Relaxed crystal structures

SrMoO3 (C2/m), relaxed in r2SCAN+U:
{"group": "C2/m", "cell": {"a": 7.874, "b": 8.086, "c": 5.596, "beta": 133.94}, "sites": [["Sr", "4i", 0.2489, 0, 0.4986], ["Mo", "4e", 0.25, 0.25, 0], ["O", "4g", 0, 0.2222, 0], ["O", "4h", 0, 0.2143, 0.5], ["O", "4i", 0.3062, 0, 0.0581]]}

Sr2MoO5 (P1), relaxed in r2SCAN+U:
{"group": "P1", "cell": {"a": 4.084, "b": 11.029, "c": 11.675, "alpha": 90.01, "beta": 90.03, "gamma": 90.12}, "sites": [["Sr", "1a", 0, 0, 0], ["Sr", "1a", 0.0019, 0.4998, 0.9304], ["Sr", "1a", 0.0085, 0.0077, 0.6491], ["Sr", "1a", 0.482, 0.2927, 0.5], ["Sr", "1a", 0.4862, 0.2844, 0.1491], ["Sr", "1a", 0.4867, 0.7923, 0.4307], ["Sr", "1a", 0.4991, 0.7847, 0.7815], ["Sr", "1a", 0.991, 0.5078, 0.2811], ["Mo", "1a", 0.4283, 0.7271, 0.0959], ["Mo", "1a", 0.5731, 0.227, 0.8345], ["Mo", "1a", 0.9159, 0.0651, 0.3348], ["Mo", "1a", 0.9176, 0.5655, 0.5959], ["O", "1a", 0.001, 0.8992, 0.827], ["O", "1a", 0.0044, 0.2208, 0.8365], ["O", "1a", 0.4847, 0.0711, 0.3366], ["O", "1a", 0.4864, 0.572, 0.5941], ["O", "1a", 0.4946, 0.3933, 0.327], ["O", "1a", 0.4943, 0.1668, 0.6951], ["O", "1a", 0.4957, 0.1368, 0.9608], ["O", "1a", 0.5007, 0.8847, 0.0764], ["O", "1a", 0.502, 0.3846, 0.8538], ["O", "1a", 0.5048, 0.6367, 0.9697], ["O", "1a", 0.5055, 0.667, 0.2354], ["O", "1a", 0.5069, 0.8932, 0.6035], ["O", "1a", 0.9866, 0.4078, 0.5767], ["O", "1a", 0.9915, 0.3989, 0.1033], ["O", "1a", 0.9891, 0.9078, 0.3545], ["O", "1a", 0.992, 0.1556, 0.461], ["O", "1a", 0.9942, 0.6554, 0.4694], ["O", "1a", 0.997, 0.7209, 0.0939], ["O", "1a", 0.9954, 0.1254, 0.1954], ["O", "1a", 0.9986, 0.6258, 0.7352]]}

SrMo4O12 (Im-3m), relaxed in r2SCAN+U:
{"group": "Im-3m", "cell": {"a": 7.673}, "sites": [["Sr", "2a", 0, 0, 0], ["Mo", "8c", 0.25, 0.25, 0.25], ["O", "24h", 0, 0.2464, 0.2464]]}
